Relaxed structures from a DFT study of Al(Me-amd)(CH3) adsorbed on Rh(111)

They can include metastable forms and reference structures, such as a clean host or a free molecule. Learned potentials proposed many of the starting structures, and made any amorphous part.

A slab (AlC5H12N2Rh64), relaxed in rev-vdW-DF2 with the first 32 atoms held:
84
Lattice="10.7803 0 0 -5.3901 9.336 0 0 0 25" pbc="T T F"
Rh 0 1.556 6
Rh 2.695 1.556 6
Rh 5.39 1.556 6
Rh 8.085 1.556 6
Rh -1.347 3.89 6
Rh 1.347 3.89 6
Rh 4.043 3.89 6
Rh 6.738 3.89 6
Rh -2.695 6.224 6
Rh 0 6.224 6
Rh 2.695 6.224 6
Rh 5.39 6.224 6
Rh -4.043 8.558 6
Rh -1.348 8.558 6
Rh 1.348 8.558 6
Rh 4.043 8.558 6
Rh 1.347 0.778 8.2
Rh 4.043 0.778 8.2
Rh 6.738 0.778 8.2
Rh 9.433 0.778 8.2
Rh 0 3.112 8.2
Rh 2.695 3.112 8.2
Rh 5.39 3.112 8.2
Rh 8.085 3.112 8.2
Rh -1.347 5.446 8.2
Rh 1.347 5.446 8.2
Rh 4.043 5.446 8.2
Rh 6.738 5.446 8.2
Rh -2.695 7.78 8.2
Rh 0 7.78 8.2
Rh 2.695 7.78 8.2
Rh 5.39 7.78 8.2
Rh 2.688 0.006 10.365
Rh 5.39 0.011 10.358
Rh 8.084 0.004 10.395
Rh 10.77 0.013 10.374
Rh 1.33 2.33 10.378
Rh 4.037 2.335 10.371
Rh 6.75 2.323 10.387
Rh 9.432 2.327 10.377
Rh -0.002 4.669 10.366
Rh 2.688 4.672 10.368
Rh 5.382 4.668 10.358
Rh 8.081 4.666 10.358
Rh -1.349 7.008 10.362
Rh 1.35 7.006 10.358
Rh 4.034 7.025 10.388
Rh 6.728 7.009 10.36
Rh 2.677 1.559 12.535
Rh 5.358 1.563 12.537
Rh -1.347 3.933 12.515
Rh 1.334 3.89 12.533
Rh 4.028 3.893 12.534
Rh 6.711 3.909 12.518
Rh -2.701 6.231 12.521
Rh -0.002 6.237 12.535
Rh 2.677 6.214 12.537
Rh 5.384 6.206 12.518
Rh -4.009 8.555 12.518
Rh -1.347 8.563 12.532
Rh 8.077 1.614 12.615
Rh 1.307 8.548 12.562
Rh 4.086 8.535 12.615
Rh -0.027 1.551 12.704
C 9.942 1.088 14.635
N 8.567 1.6 14.653
N 4.316 8.976 14.652
Al 2.356 9.148 14.722
H -1.901 3.683 15.027
H -4.5 8.215 15.018
H 7.222 3.072 15.278
H 4.928 7.079 15.277
C 8.285 2.821 15.398
C 5.24 8.127 15.395
H 1.108 1.195 15.565
H 0.217 2.725 15.568
C 0.111 1.639 15.679
H 1.307 7.541 16.43
C 1.457 8.63 16.391
H 8.5 2.68 16.473
H 5.229 8.386 16.468
H 0.464 9.101 16.455
H -0.259 1.421 16.7
H 2.042 8.933 17.275

A slab (AlC5H12N2Rh64), relaxed in rev-vdW-DF2 with the first 32 atoms held:
84
Lattice="10.7803 0 0 -5.3901 9.336 0 0 0 25" pbc="T T F"
Rh 0 1.556 6
Rh 2.695 1.556 6
Rh 5.39 1.556 6
Rh 8.085 1.556 6
Rh -1.347 3.89 6
Rh 1.347 3.89 6
Rh 4.043 3.89 6
Rh 6.738 3.89 6
Rh -2.695 6.224 6
Rh 0 6.224 6
Rh 2.695 6.224 6
Rh 5.39 6.224 6
Rh -4.043 8.558 6
Rh -1.348 8.558 6
Rh 1.348 8.558 6
Rh 4.043 8.558 6
Rh 1.347 0.778 8.2
Rh 4.043 0.778 8.2
Rh 6.738 0.778 8.2
Rh 9.433 0.778 8.2
Rh 0 3.112 8.2
Rh 2.695 3.112 8.2
Rh 5.39 3.112 8.2
Rh 8.085 3.112 8.2
Rh -1.347 5.446 8.2
Rh 1.347 5.446 8.2
Rh 4.043 5.446 8.2
Rh 6.738 5.446 8.2
Rh -2.695 7.78 8.2
Rh 0 7.78 8.2
Rh 2.695 7.78 8.2
Rh 5.39 7.78 8.2
Rh 2.692 0.006 10.359
Rh 5.387 0.025 10.391
Rh 8.073 0.003 10.354
Rh 10.771 0.003 10.364
Rh 1.344 2.336 10.361
Rh 4.043 2.337 10.387
Rh 6.727 2.337 10.396
Rh 9.422 2.341 10.36
Rh -0.005 4.667 10.366
Rh 2.705 4.657 10.394
Rh 5.366 4.657 10.38
Rh 8.081 4.665 10.355
Rh -1.353 7.005 10.362
Rh 1.343 7.005 10.364
Rh 4.037 7.002 10.369
Rh 6.729 6.998 10.362
Rh 2.653 1.545 12.516
Rh -0.016 1.559 12.534
Rh -1.355 3.896 12.54
Rh 1.313 3.889 12.525
Rh 6.739 3.961 12.533
Rh -2.7 6.235 12.534
Rh -0.009 6.225 12.531
Rh 2.681 6.241 12.525
Rh 5.387 6.245 12.528
Rh -1.369 8.547 12.52
Rh 1.347 8.546 12.522
Rh -4.054 8.559 12.53
Rh 4.033 8.565 12.535
Rh 5.353 1.541 12.645
Rh 8.118 1.53 12.568
Rh 4.036 3.895 12.669
Al 7.049 2.594 14.521
N 3.969 3.643 14.723
N 5.241 1.678 14.805
H 3.383 5.636 14.946
H 0.902 9.21 15.031
C 4.292 2.53 15.348
H -0.841 9.055 15.329
H 2.133 4.465 15.43
C 5.422 0.378 15.482
C 3.218 4.671 15.45
C 7.709 2.962 16.341
H 8.681 3.474 16.292
H 3.564 4.768 16.492
H 5.614 0.501 16.561
H 3.322 1.123 16.632
C 3.676 2.163 16.671
H 7.841 2.034 16.922
H 2.82 2.799 16.91
H 7.008 3.615 16.888
H 4.409 2.23 17.492

A slab (AlC5H12N2Rh64), relaxed in rev-vdW-DF2 with the first 32 atoms held:
84
Lattice="10.7803 0 0 -5.3901 9.336 0 0 0 25" pbc="T T F"
Rh 0 1.556 6
Rh 2.695 1.556 6
Rh 5.39 1.556 6
Rh 8.085 1.556 6
Rh -1.347 3.89 6
Rh 1.347 3.89 6
Rh 4.043 3.89 6
Rh 6.738 3.89 6
Rh -2.695 6.224 6
Rh 0 6.224 6
Rh 2.695 6.224 6
Rh 5.39 6.224 6
Rh -4.043 8.558 6
Rh -1.348 8.558 6
Rh 1.348 8.558 6
Rh 4.043 8.558 6
Rh 1.347 0.778 8.2
Rh 4.043 0.778 8.2
Rh 6.738 0.778 8.2
Rh 9.433 0.778 8.2
Rh 0 3.112 8.2
Rh 2.695 3.112 8.2
Rh 5.39 3.112 8.2
Rh 8.085 3.112 8.2
Rh -1.347 5.446 8.2
Rh 1.347 5.446 8.2
Rh 4.043 5.446 8.2
Rh 6.738 5.446 8.2
Rh -2.695 7.78 8.2
Rh 0 7.78 8.2
Rh 2.695 7.78 8.2
Rh 5.39 7.78 8.2
Rh 2.689 0.007 10.358
Rh 5.385 0.009 10.367
Rh -1.34 2.322 10.381
Rh 1.325 2.322 10.396
Rh 4.03 2.35 10.366
Rh 6.733 2.345 10.357
Rh -0.006 4.663 10.368
Rh 2.688 4.665 10.356
Rh 5.379 4.716 10.419
Rh 8.077 4.668 10.368
Rh -1.353 7.005 10.361
Rh 1.341 7.013 10.354
Rh 4.034 7.019 10.401
Rh 6.728 7.006 10.358
Rh 2.694 9.334 10.373
Rh 5.391 9.329 10.355
Rh 2.709 1.567 12.523
Rh 5.372 1.573 12.53
Rh 8.02 1.589 12.515
Rh -1.354 3.883 12.536
Rh 1.317 3.868 12.54
Rh 4.027 3.896 12.542
Rh 6.725 3.897 12.539
Rh -2.67 6.203 12.52
Rh -0.01 6.216 12.529
Rh 2.629 6.192 12.526
Rh -1.34 8.559 12.525
Rh 1.301 8.566 12.541
Rh -3.975 8.528 12.557
Rh 3.965 8.621 12.626
Rh 0.015 1.482 12.662
Rh 5.423 6.257 12.694
N 10.342 0.139 14.228
C -4.712 8.554 14.496
Al 3.659 6.947 14.566
N 5.583 7.197 14.715
H 8.759 1.233 15.091
H -3.353 6.247 15.241
H 1.933 0.782 15.263
C 9.683 0.731 15.411
H -2.779 8.495 15.489
C -3.709 9.077 15.509
H 5.948 5.333 15.609
C 6.386 6.341 15.6
H -0.436 1.473 15.885
H 4.043 9.285 16.151
C 2.796 6.753 16.325
H 2.398 5.731 16.429
H 1.94 7.441 16.399
H -4.121 9.046 16.536
H 6.393 6.738 16.63
H 3.477 6.947 17.168

A slab (AlC5H12N2Rh64), relaxed in rev-vdW-DF2 with the first 32 atoms held:
84
Lattice="10.7803 0 0 -5.3901 9.336 0 0 0 25" pbc="T T F"
Rh 0 1.556 6
Rh 2.695 1.556 6
Rh 5.39 1.556 6
Rh 8.085 1.556 6
Rh -1.347 3.89 6
Rh 1.347 3.89 6
Rh 4.043 3.89 6
Rh 6.738 3.89 6
Rh -2.695 6.224 6
Rh 0 6.224 6
Rh 2.695 6.224 6
Rh 5.39 6.224 6
Rh -4.043 8.558 6
Rh -1.348 8.558 6
Rh 1.348 8.558 6
Rh 4.043 8.558 6
Rh 1.347 0.778 8.2
Rh 4.043 0.778 8.2
Rh 6.738 0.778 8.2
Rh 9.433 0.778 8.2
Rh 0 3.112 8.2
Rh 2.695 3.112 8.2
Rh 5.39 3.112 8.2
Rh 8.085 3.112 8.2
Rh -1.347 5.446 8.2
Rh 1.347 5.446 8.2
Rh 4.043 5.446 8.2
Rh 6.738 5.446 8.2
Rh -2.695 7.78 8.2
Rh 0 7.78 8.2
Rh 2.695 7.78 8.2
Rh 5.39 7.78 8.2
Rh -0.001 0.006 10.362
Rh 2.698 0.005 10.358
Rh 5.381 0.023 10.387
Rh 8.075 0.007 10.359
Rh 1.348 2.344 10.358
Rh 4.041 2.338 10.395
Rh 6.728 2.347 10.374
Rh 9.426 2.341 10.365
Rh -0.005 4.669 10.371
Rh 2.707 4.657 10.387
Rh 5.389 4.661 10.377
Rh 8.068 4.664 10.378
Rh -1.354 7.006 10.368
Rh 1.34 7.002 10.358
Rh 4.039 7 10.358
Rh 6.735 7.003 10.366
Rh 0.001 1.561 12.532
Rh 8.119 1.553 12.518
Rh -1.365 3.893 12.535
Rh 1.315 3.897 12.537
Rh -2.709 6.224 12.533
Rh -0.015 6.227 12.534
Rh 2.669 6.243 12.518
Rh 5.391 6.267 12.515
Rh -1.365 8.548 12.537
Rh 1.342 8.54 12.518
Rh -4.044 8.571 12.535
Rh 4.037 8.565 12.521
Rh 2.654 1.546 12.563
Rh 5.434 1.533 12.614
Rh 4.035 3.948 12.616
Rh 6.711 3.885 12.704
C 5.9 3.421 14.635
N 5.663 1.973 14.652
Al 3.704 2.145 14.723
N 4.526 3.934 14.654
H 7.626 1.207 15.019
H 4.845 6.016 15.025
H 6.271 0.075 15.277
H 3.185 5.411 15.275
C 6.585 1.122 15.394
C 4.248 5.157 15.397
H 7.847 3.525 15.566
H 6.958 5.056 15.568
C 6.85 3.97 15.679
C 2.813 1.62 16.394
H 1.795 2.036 16.439
H 2.723 0.524 16.455
H 6.573 1.381 16.468
H 4.462 5.017 16.472
H 6.479 3.754 16.7
H 3.372 1.972 17.276
